Relaxed structures from a DFT study of the Sc adatom on Al-terminated L12 Al3Sc(110)

They can include metastable forms and reference structures, such as a clean host or a free molecule. Learned potentials proposed many of the starting structures, and made any amorphous part.

A slab (Al66Sc19), relaxed in r2SCAN with the first 36 atoms held:
85
Lattice="12.2599 0 0 0 11.5588 0 0 0 24" pbc="T T F"
Al 2.043 1.445 6.5
Al 6.13 1.445 6.5
Al 10.217 1.445 6.5
Al 2.043 4.335 6.5
Al 6.13 4.335 6.5
Al 10.217 4.335 6.5
Al 2.043 7.224 6.5
Al 6.13 7.224 6.5
Al 10.217 7.224 6.5
Al 2.043 10.114 6.5
Al 6.13 10.114 6.5
Al 10.217 10.114 6.5
Sc 0 0 7.945
Sc 4.087 0 7.945
Sc 8.173 0 7.945
Al 0 2.89 7.945
Al 4.087 2.89 7.945
Al 8.173 2.89 7.945
Sc 0 5.779 7.945
Sc 4.087 5.779 7.945
Sc 8.173 5.779 7.945
Al 0 8.669 7.945
Al 4.087 8.669 7.945
Al 8.173 8.669 7.945
Al 2.043 1.445 9.39
Al 6.13 1.445 9.39
Al 10.217 1.445 9.39
Al 2.043 4.335 9.39
Al 6.13 4.335 9.39
Al 10.217 4.335 9.39
Al 2.043 7.224 9.39
Al 6.13 7.224 9.39
Al 10.217 7.224 9.39
Al 2.043 10.114 9.39
Al 6.13 10.114 9.39
Al 10.217 10.114 9.39
Al 4.085 0.001 10.849
Al 8.175 0.001 10.849
Al 4.085 5.778 10.849
Al 8.175 5.778 10.849
Sc 0 2.89 10.88
Sc 4.085 2.89 10.886
Sc 8.175 2.89 10.886
Al 0 5.784 10.866
Sc 0 8.669 10.887
Sc 4.083 8.669 10.887
Sc 8.177 8.669 10.887
Al 0 11.554 10.866
Al 2.046 1.464 12.346
Al 6.13 1.469 12.334
Al 10.214 1.463 12.346
Al 2.046 4.316 12.346
Al 6.13 4.31 12.334
Al 10.214 4.316 12.346
Al 2.035 7.237 12.341
Al 6.13 7.242 12.326
Al 10.225 7.238 12.341
Al 2.035 10.101 12.341
Al 6.13 10.096 12.326
Al 10.225 10.101 12.341
Sc 4.093 5.781 13.703
Sc 8.167 5.781 13.703
Sc 4.093 11.557 13.703
Sc 8.167 11.557 13.703
Sc 0 0.023 13.781
Al 0 2.89 13.765
Sc 0 5.756 13.781
Al 4.077 2.89 13.956
Al 8.183 2.89 13.956
Al 0 8.669 14.026
Al 4.1 8.669 13.96
Al 8.16 8.669 13.96
Al 2.084 7.27 15.142
Al 6.13 7.267 15.141
Al 10.176 7.27 15.142
Al 2.084 10.068 15.142
Al 6.13 10.071 15.141
Al 10.176 10.068 15.142
Al 6.13 1.504 15.152
Al 6.13 4.275 15.152
Al 2.098 1.478 15.259
Al 10.162 1.478 15.259
Al 2.098 4.302 15.259
Al 10.162 4.302 15.259
Sc 0 2.89 16.53

A slab (Al66Sc19), relaxed in r2SCAN with the first 36 atoms held:
85
Lattice="12.2599 0 0 0 11.5588 0 0 0 24" pbc="T T F"
Al 2.043 1.445 6.5
Al 6.13 1.445 6.5
Al 10.217 1.445 6.5
Al 2.043 4.335 6.5
Al 6.13 4.335 6.5
Al 10.217 4.335 6.5
Al 2.043 7.224 6.5
Al 6.13 7.224 6.5
Al 10.217 7.224 6.5
Al 2.043 10.114 6.5
Al 6.13 10.114 6.5
Al 10.217 10.114 6.5
Sc 0 0 7.945
Sc 4.087 0 7.945
Sc 8.173 0 7.945
Al 0 2.89 7.945
Al 4.087 2.89 7.945
Al 8.173 2.89 7.945
Sc 0 5.779 7.945
Sc 4.087 5.779 7.945
Sc 8.173 5.779 7.945
Al 0 8.669 7.945
Al 4.087 8.669 7.945
Al 8.173 8.669 7.945
Al 2.043 1.445 9.39
Al 6.13 1.445 9.39
Al 10.217 1.445 9.39
Al 2.043 4.335 9.39
Al 6.13 4.335 9.39
Al 10.217 4.335 9.39
Al 2.043 7.224 9.39
Al 6.13 7.224 9.39
Al 10.217 7.224 9.39
Al 2.043 10.114 9.39
Al 6.13 10.114 9.39
Al 10.217 10.114 9.39
Al 4.095 0.001 10.845
Al 8.166 0.002 10.848
Al 12.258 11.556 10.84
Sc 0.009 2.892 10.872
Sc 4.082 2.893 10.901
Sc 8.174 2.891 10.917
Al 0.006 5.783 10.851
Al 4.089 5.779 10.866
Al 8.169 5.777 10.866
Sc 4.089 8.67 10.883
Sc 8.171 8.668 10.883
Sc 12.258 8.668 10.874
Al 2.039 1.447 12.315
Al 10.22 1.479 12.343
Al 10.232 4.32 12.329
Al 6.136 7.241 12.344
Al 10.212 7.24 12.333
Al 2.045 7.265 12.347
Al 2.034 10.111 12.315
Al 6.128 10.083 12.339
Al 10.219 10.097 12.326
Al 6.125 1.471 12.351
Al 2.053 4.299 12.435
Al 6.124 4.318 12.36
Sc 12.246 0.016 13.71
Al 0.049 2.907 13.735
Sc 0.005 5.809 13.704
Sc 4.08 5.803 13.729
Sc 4.079 11.556 13.702
Sc 8.176 11.551 13.7
Sc 8.194 5.76 13.76
Al 12.258 8.7 13.949
Al 4.017 2.896 13.987
Al 8.194 2.879 14.026
Al 4.078 8.69 13.971
Al 8.161 8.656 13.975
Al 6.133 1.483 15.142
Al 6.12 7.276 15.146
Al 10.233 7.288 15.145
Al 2.034 10.078 15.116
Al 6.125 10.081 15.136
Al 10.184 10.056 15.136
Al 2.038 1.447 15.187
Al 10.143 1.387 15.231
Al 6.05 4.276 15.175
Al 10.319 4.262 15.208
Al 2.024 7.323 15.186
Sc 2.041 4.337 15.668
Al 12.155 2.549 16.392

A slab (Al66Sc19), relaxed in r2SCAN with the first 36 atoms held:
85
Lattice="12.2599 0 0 0 11.5588 0 0 0 24" pbc="T T F"
Al 2.043 1.445 6.5
Al 6.13 1.445 6.5
Al 10.217 1.445 6.5
Al 2.043 4.335 6.5
Al 6.13 4.335 6.5
Al 10.217 4.335 6.5
Al 2.043 7.224 6.5
Al 6.13 7.224 6.5
Al 10.217 7.224 6.5
Al 2.043 10.114 6.5
Al 6.13 10.114 6.5
Al 10.217 10.114 6.5
Sc 0 0 7.945
Sc 4.087 0 7.945
Sc 8.173 0 7.945
Al 0 2.89 7.945
Al 4.087 2.89 7.945
Al 8.173 2.89 7.945
Sc 0 5.779 7.945
Sc 4.087 5.779 7.945
Sc 8.173 5.779 7.945
Al 0 8.669 7.945
Al 4.087 8.669 7.945
Al 8.173 8.669 7.945
Al 2.043 1.445 9.39
Al 6.13 1.445 9.39
Al 10.217 1.445 9.39
Al 2.043 4.335 9.39
Al 6.13 4.335 9.39
Al 10.217 4.335 9.39
Al 2.043 7.224 9.39
Al 6.13 7.224 9.39
Al 10.217 7.224 9.39
Al 2.043 10.114 9.39
Al 6.13 10.114 9.39
Al 10.217 10.114 9.39
Al 4.091 0.001 10.849
Al 8.168 0.006 10.848
Al 0.005 5.775 10.824
Al 0 11.553 10.826
Sc 0.009 2.887 10.863
Sc 4.08 2.891 10.905
Sc 8.172 2.892 10.909
Al 4.094 5.776 10.873
Al 8.164 5.778 10.871
Sc 4.093 8.667 10.89
Sc 8.172 8.672 10.893
Sc 12.257 8.662 10.886
Al 2.042 1.442 12.324
Al 10.229 1.475 12.326
Al 2.05 7.25 12.344
Al 2.042 10.095 12.3
Al 6.129 10.09 12.341
Al 10.209 10.108 12.307
Al 6.125 1.489 12.356
Al 2.05 4.284 12.428
Al 6.123 4.319 12.366
Al 10.22 4.306 12.359
Al 6.136 7.237 12.353
Al 10.202 7.257 12.357
Sc 12.255 5.793 13.615
Sc 8.182 0.02 13.708
Sc 4.063 5.792 13.749
Sc -0.001 11.537 13.659
Sc 4.078 11.547 13.701
Al 0.04 2.861 13.834
Sc 8.202 5.77 13.766
Al 12.248 8.671 13.93
Al 4.077 8.677 13.997
Al 8.179 8.681 13.994
Al 4.006 2.901 14.085
Al 8.207 2.902 14.068
Al 6.128 1.474 15.125
Al 10.257 1.498 15.136
Al 2.011 10.057 15.103
Al 6.129 10.084 15.139
Al 10.232 10.11 15.107
Al 2.01 1.43 15.151
Al 6.087 4.295 15.155
Al 2.007 7.267 15.239
Al 6.132 7.283 15.153
Al 10.491 4.289 15.295
Al 10.181 7.353 15.265
Sc 1.742 4.341 15.733
Al 12.085 6.257 16.628

A slab (Al66Sc19), relaxed in r2SCAN with the first 36 atoms held:
85
Lattice="12.2599 0 0 0 11.5588 0 0 0 24" pbc="T T F"
Al 2.043 1.445 6.5
Al 6.13 1.445 6.5
Al 10.217 1.445 6.5
Al 2.043 4.335 6.5
Al 6.13 4.335 6.5
Al 10.217 4.335 6.5
Al 2.043 7.224 6.5
Al 6.13 7.224 6.5
Al 10.217 7.224 6.5
Al 2.043 10.114 6.5
Al 6.13 10.114 6.5
Al 10.217 10.114 6.5
Sc 0 0 7.945
Sc 4.087 0 7.945
Sc 8.173 0 7.945
Al 0 2.89 7.945
Al 4.087 2.89 7.945
Al 8.173 2.89 7.945
Sc 0 5.779 7.945
Sc 4.087 5.779 7.945
Sc 8.173 5.779 7.945
Al 0 8.669 7.945
Al 4.087 8.669 7.945
Al 8.173 8.669 7.945
Al 2.043 1.445 9.39
Al 6.13 1.445 9.39
Al 10.217 1.445 9.39
Al 2.043 4.335 9.39
Al 6.13 4.335 9.39
Al 10.217 4.335 9.39
Al 2.043 7.224 9.39
Al 6.13 7.224 9.39
Al 10.217 7.224 9.39
Al 2.043 10.114 9.39
Al 6.13 10.114 9.39
Al 10.217 10.114 9.39
Al 0.002 0 10.845
Al 4.087 0 10.844
Al 8.172 0 10.845
Al 4.087 5.779 10.84
Sc 0.001 2.889 10.889
Sc 4.087 2.893 10.897
Sc 8.172 2.889 10.889
Al 8.176 5.779 10.858
Al 12.257 5.779 10.858
Sc 0.001 8.67 10.89
Sc 4.087 8.666 10.896
Sc 8.172 8.67 10.889
Al 2.038 1.458 12.326
Al 6.135 1.458 12.326
Al 10.217 1.474 12.332
Al 10.217 4.317 12.336
Al 10.217 7.242 12.336
Al 2.038 10.101 12.326
Al 6.135 10.101 12.326
Al 10.217 10.085 12.332
Al 2.032 4.296 12.369
Al 6.141 4.296 12.369
Al 2.032 7.262 12.369
Al 6.141 7.263 12.37
Sc 4.087 0 13.699
Sc 8.183 0 13.7
Sc 12.25 0 13.7
Sc 4.087 5.779 13.661
Sc 8.184 5.779 13.718
Sc 12.249 5.779 13.718
Al 0.012 2.889 13.983
Al 4.087 2.897 13.978
Al 8.161 2.889 13.984
Al 0.012 8.67 13.984
Al 4.087 8.662 13.978
Al 8.161 8.67 13.984
Al 2.042 1.474 15.137
Al 6.131 1.474 15.137
Al 10.217 1.495 15.14
Al 10.216 4.279 15.147
Al 10.216 7.279 15.147
Al 2.042 10.084 15.137
Al 6.132 10.084 15.137
Al 10.217 10.064 15.14
Al 2.029 4.258 15.253
Al 6.144 4.258 15.252
Al 2.029 7.301 15.253
Al 6.144 7.301 15.253
Sc 4.087 5.78 16.595
